Relaxed point defects in HgIr2S4 (Fd-3m)

Each is one defect in a periodic cell, named by the atoms that it adds and removes. Nearby atoms may have rearranged, and its site needn't be the most stable one. Unless it was free, the lattice is the bulk crystal's, which may come from another functional.

Ir in place of one S atom (Hg8Ir17S31, charge +1, atomic moments summing to 1.9 μB), loosely relaxed in r2SCAN+rVV10:
56
Lattice="0 0 10.2025 0 -10.2025 0 10.2025 0 0" pbc="T T T"
Ir 7.63 -7.646 0.007
Ir 10.176 -5.094 0.002
Ir 2.533 -2.555 0.001
S 7.447 -10.01 0.192
S 5.273 -7.846 0.188
S 2.335 -4.911 0.191
S 0.169 -2.736 0.193
Hg 1.174 -9.018 1.184
Hg 6.378 -3.806 1.259
S 5.274 -10.015 2.356
S 7.476 -7.835 2.367
S 0.162 -4.9 2.361
S 2.341 -2.69 2.363
Ir 7.63 -10.195 2.556
Ir 5.083 -7.651 2.552
Ir 2.524 -5.081 2.558
Ir 10.186 -2.543 2.557
Ir 2.688 -7.477 2.726
S 4.896 -5.277 2.747
S 7.819 -2.357 2.748
S 9.971 -0.203 2.751
Hg 8.909 -6.348 3.854
Hg 3.828 -1.258 3.855
S 4.897 -7.455 4.925
S 2.715 -5.271 4.931
S 9.988 -2.353 4.915
S 7.817 -0.187 4.916
Ir 10.176 -10.2 5.108
Ir 2.524 -7.645 5.121
Ir 5.079 -5.097 5.104
Ir 7.63 -2.548 5.104
S 2.335 -10.011 5.291
S 0.162 -7.841 5.302
S 7.437 -4.905 5.298
S 5.274 -2.74 5.3
Hg 6.378 -8.943 6.396
Hg 1.231 -3.807 6.395
S 0.169 -10.009 7.466
S 2.341 -7.839 7.512
S 5.274 -4.902 7.462
S 7.444 -2.738 7.465
Ir 2.533 -10.201 7.648
Ir 10.186 -7.645 7.66
Ir 7.63 -5.098 7.655
Ir 5.084 -2.547 7.655
S 7.819 -7.454 7.845
S 9.988 -5.287 7.849
S 2.723 -2.357 7.845
S 4.892 -0.19 7.843
Hg 3.828 -6.347 8.944
Hg 8.908 -1.269 8.933
S 9.97 -7.451 10
S 7.817 -5.286 10.015
S 4.892 -2.359 10.012
S 2.726 -0.21 9.992
Ir 5.086 -0.002 10.2

Ir in place of one S atom (Hg8Ir17S31, charge +3), loosely relaxed in r2SCAN+rVV10:
56
Lattice="0 0 10.2025 0 -10.2025 0 10.2025 0 0" pbc="T T T"
Ir 7.643 -7.666 0.015
Ir 10.162 -5.111 0.011
Ir 2.529 -2.57 0.005
S 7.438 -10.031 0.171
S 5.274 -7.857 0.193
S 2.327 -4.93 0.183
S 0.162 -2.754 0.179
Hg 1.231 -9.001 1.201
Hg 6.381 -3.807 1.254
S 5.274 -10.011 2.345
S 7.461 -7.819 2.383
S 0.172 -4.899 2.365
S 2.329 -2.676 2.38
Ir 7.643 -10.187 2.536
Ir 10.172 -2.531 2.537
Ir 5.095 -7.642 2.563
Ir 2.539 -5.046 2.557
S 9.987 -0.188 2.733
Ir 2.698 -7.449 2.755
S 4.9 -5.274 2.755
S 7.81 -2.35 2.757
Hg 8.936 -6.331 3.871
Hg 3.852 -1.247 3.857
S 4.901 -7.447 4.93
S 2.716 -5.269 4.934
S 9.985 -2.347 4.902
S 7.807 -0.188 4.907
Ir 10.161 -10.19 5.092
Ir 5.077 -5.096 5.106
Ir 7.629 -2.553 5.099
Ir 2.54 -7.646 5.155
S 2.327 -10.019 5.272
S 0.173 -7.837 5.303
S 7.431 -4.908 5.294
S 5.273 -2.737 5.299
Hg 6.382 -8.949 6.395
Hg 1.208 -3.812 6.39
S 0.163 -10.023 7.448
S 2.33 -7.822 7.525
S 5.272 -4.903 7.465
S 7.428 -2.74 7.463
Ir 2.53 -10.196 7.631
Ir 7.628 -5.103 7.65
Ir 10.173 -7.665 7.672
Ir 5.061 -2.55 7.652
S 4.895 -0.195 7.834
S 7.81 -7.445 7.852
S 9.984 -5.301 7.854
S 2.711 -2.347 7.854
Hg 8.913 -1.282 8.92
Hg 3.852 -6.346 8.956
S 9.987 -7.47 10.014
S 7.807 -5.295 10.014
S 4.894 -2.368 10.007
S 2.712 -0.217 9.985
Ir 5.076 -0.007 10.194

Ir in place of one Hg atom (Hg7Ir17S32, charge +1, atomic moments summing to 1.7 μB), loosely relaxed in r2SCAN+rVV10:
56
Lattice="0 0 10.2025 0 -10.2025 0 10.2025 0 0" pbc="T T T"
Ir 5.07 -10.177 0.015
Ir 7.683 -7.679 0.023
Ir 0.03 -5.138 0.037
Ir 2.526 -2.527 0.003
S 7.446 -10.027 0.175
S 5.305 -7.829 0.181
S 2.377 -4.9 0.189
S 0.181 -2.759 0.164
Ir 1.255 -8.928 1.268
Hg 6.377 -3.827 1.266
S 5.3 -10.013 2.365
S 7.449 -7.831 2.372
S 0.19 -4.891 2.379
S 2.373 -2.748 2.356
Ir 7.675 -10.181 2.525
Ir 5.08 -7.664 2.528
Ir 2.534 -5.116 2.54
Ir 0.024 -2.518 2.507
S 2.658 -7.555 2.617
S 10.086 -0.084 2.61
S 4.891 -5.309 2.727
S 7.867 -2.334 2.715
Hg 8.901 -6.355 3.839
Hg 3.841 -1.283 3.837
S 4.887 -7.47 4.884
S 2.728 -5.303 4.895
S 10.039 -2.322 4.867
S 7.866 -0.168 4.883
Ir 0.027 -10.161 5.064
Ir 2.528 -7.66 5.08
Ir 5.097 -5.103 5.094
Ir 7.673 -2.539 5.084
S 2.374 -10.01 5.296
S 0.186 -7.821 5.307
S 7.463 -4.904 5.296
S 5.307 -2.742 5.294
Hg 6.377 -8.926 6.37
Hg 1.262 -3.829 6.368
S 0.184 -10.036 7.439
S 2.378 -7.841 7.447
S 7.459 -2.75 7.449
S 5.311 -4.907 7.456
Ir 2.529 -10.192 7.667
Ir 0.03 -7.694 7.68
Ir 7.677 -5.115 7.661
Ir 5.092 -2.544 7.659
S 7.871 -7.485 7.869
S 10.044 -5.332 7.878
S 2.724 -2.343 7.853
S 4.886 -0.177 7.862
Hg 3.842 -6.355 8.917
Hg 8.898 -1.287 8.914
S 7.869 -5.319 10.032
S 4.883 -2.332 10.024
S 10.092 -7.568 10.132
S 2.637 -0.073 10.146

Ir in place of one Hg atom (Hg7Ir17S32, charge +2, atomic moments summing to 0.8 μB), loosely relaxed in r2SCAN+rVV10:
56
Lattice="0 0 10.2025 0 -10.2025 0 10.2025 0 0" pbc="T T T"
Ir 5.076 -10.188 0.009
Ir 7.683 -7.67 0.035
Ir 0.022 -5.125 0.035
Ir 2.54 -2.524 0.013
S 7.452 -10.019 0.179
S 5.306 -7.838 0.166
S 2.37 -4.895 0.175
S 0.19 -2.749 0.167
Ir 1.269 -8.919 1.279
Hg 6.382 -3.827 1.284
S 5.305 -10.033 2.359
S 7.437 -7.822 2.377
S 0.172 -4.881 2.375
S 2.384 -2.752 2.36
Ir 7.683 -10.164 2.529
Ir 5.061 -7.689 2.511
Ir 2.513 -5.129 2.521
Ir 0.041 -2.511 2.51
S 2.631 -7.567 2.63
S 10.108 -0.061 2.635
S 4.876 -5.327 2.71
S 7.879 -2.322 2.713
Hg 8.893 -6.343 3.855
Hg 3.853 -1.294 3.856
S 4.875 -7.486 4.872
S 2.713 -5.315 4.884
S 10.041 -2.322 4.873
S 7.863 -0.167 4.889
Ir 0.023 -10.164 5.073
Ir 2.513 -7.678 5.068
Ir 5.085 -5.118 5.077
Ir 7.672 -2.538 5.079
S 2.37 -10.024 5.303
S 0.171 -7.824 5.316
S 7.453 -4.903 5.294
S 5.308 -2.756 5.292
Hg 6.382 -8.914 6.372
Hg 1.268 -3.828 6.371
S 0.19 -10.032 7.448
S 2.382 -7.836 7.446
S 5.309 -4.91 7.44
S 7.46 -2.754 7.442
Ir 2.54 -10.183 7.673
Ir 0.039 -7.688 7.687
Ir 7.674 -5.115 7.66
Ir 5.095 -2.547 7.656
S 7.878 -7.483 7.876
S 10.042 -5.326 7.876
S 2.73 -2.339 7.858
S 4.897 -0.181 7.855
Hg 3.853 -6.341 8.904
Hg 8.89 -1.294 8.905
S 7.863 -5.309 10.031
S 4.897 -2.342 10.021
S 10.108 -7.563 10.137
S 2.63 -0.049 10.15

S in place of one Ir atom (Hg16Ir31S65, charge +3), relaxed in r2SCAN+rVV10:
112
Lattice="10.2025 -10.2025 0 10.2025 0 10.2025 0 -10.2025 10.2025" pbc="T T T"
S 7.474 -7.837 2.366
S 2.365 -2.729 2.367
Ir 10.205 -12.743 2.554
Ir 7.661 -10.2 2.554
Ir 5.112 -7.643 2.563
Ir 2.559 -5.091 2.563
S 10.02 -10.385 2.745
S 4.916 -5.285 2.742
Hg 8.928 -6.373 3.825
Hg 3.829 -1.274 3.825
S 9.994 -12.565 4.915
S 7.839 -10.412 4.914
S 4.916 -7.462 4.916
S 2.74 -5.285 4.916
Ir 10.203 -10.202 5.102
Ir 2.561 -7.64 5.112
Ir 5.101 -5.101 5.102
Ir 7.641 -2.561 5.093
S 12.566 -9.992 5.291
S 10.411 -7.838 5.291
S 7.462 -4.916 5.289
S 5.286 -2.74 5.288
Hg 11.477 -14.032 6.379
Hg 6.373 -8.928 6.379
S 7.447 -12.958 7.446
S 10.385 -10.02 7.459
S 2.367 -7.835 7.477
S 12.56 -7.844 7.482
S 5.286 -4.917 7.463
S 7.456 -2.746 7.456
Ir 7.644 -5.111 7.642
Ir 5.091 -2.559 7.642
Ir 10.205 -17.851 7.662
Ir 2.553 -10.2 7.662
Ir 12.744 -10.203 7.651
Ir 10.201 -7.662 7.652
S 9.993 -15.49 7.842
S 12.931 -12.567 7.838
S 4.914 -10.411 7.842
S 15.095 -10.405 7.848
S 7.837 -7.473 7.838
S 10 -5.311 7.849
Hg 8.932 -11.473 8.929
Hg 3.83 -6.372 8.929
Hg 8.923 -1.279 8.921
Hg 13.95 -6.454 9.044
S 10.02 -17.661 10.021
S 7.841 -15.49 9.991
S 4.914 -12.564 9.992
S 15.092 -12.556 10.001
S 2.744 -10.384 10.021
S 12.938 -10.395 10.011
S 10.011 -7.467 10.012
S 7.849 -5.313 10.001
Ir 7.661 -17.851 10.205
Ir 10.203 -15.304 10.204
Ir 12.743 -12.756 10.202
Ir 2.553 -12.743 10.206
Ir 5.101 -10.202 10.204
Ir 15.304 -10.202 10.203
Ir 7.65 -7.662 10.202
Ir 10.203 -5.101 10.203
S 12.565 -15.117 10.417
S 10.385 -12.947 10.387
S 7.459 -10.02 10.387
S 17.67 -10.01 10.396
S 5.289 -7.84 10.416
S 15.514 -7.848 10.406
S 12.557 -4.89 10.407
S 10.395 -2.734 10.396
Hg 16.662 -13.946 11.36
Hg 11.473 -19.134 11.479
Hg 6.372 -14.033 11.478
Hg 11.483 -8.922 11.486
S 10.411 -15.116 12.566
S 12.558 -12.925 12.56
S 5.288 -9.993 12.566
S 15.512 -9.999 12.558
S 7.481 -7.847 12.56
S 10.405 -4.892 12.559
Ir 10.201 -12.755 12.745
Ir 7.649 -10.204 12.746
Ir 15.328 -17.815 12.797
Ir 12.792 -15.28 12.799
S 15.129 -15.478 12.898
S 7.835 -12.569 12.93
S 18.048 -12.559 12.925
S 10.01 -10.395 12.939
S 12.957 -17.65 12.962
S 12.949 -7.456 12.951
Hg 13.944 -11.357 13.942
Hg 9.045 -6.459 13.943
S 15.135 -17.704 15.135
S 12.904 -15.471 15.136
S 10 -12.557 15.094
S 7.847 -10.404 15.094
Ir 12.793 -17.813 15.33
S 15.299 -15.307 15.302
Ir 17.814 -12.795 15.28
Ir 10.203 -10.202 15.305
S 17.709 -15.135 15.476
S 15.472 -12.9 15.476
S 12.558 -9.999 15.516
S 10.404 -7.847 15.515
Hg 16.666 -19.251 16.67
Hg 11.355 -13.94 16.672
S 15.479 -15.129 17.718
S 10.395 -10.009 17.671
Ir 17.814 -15.328 17.812
Ir 15.279 -12.794 17.813
S 18.05 -17.682 18.051
S 12.925 -12.557 18.051
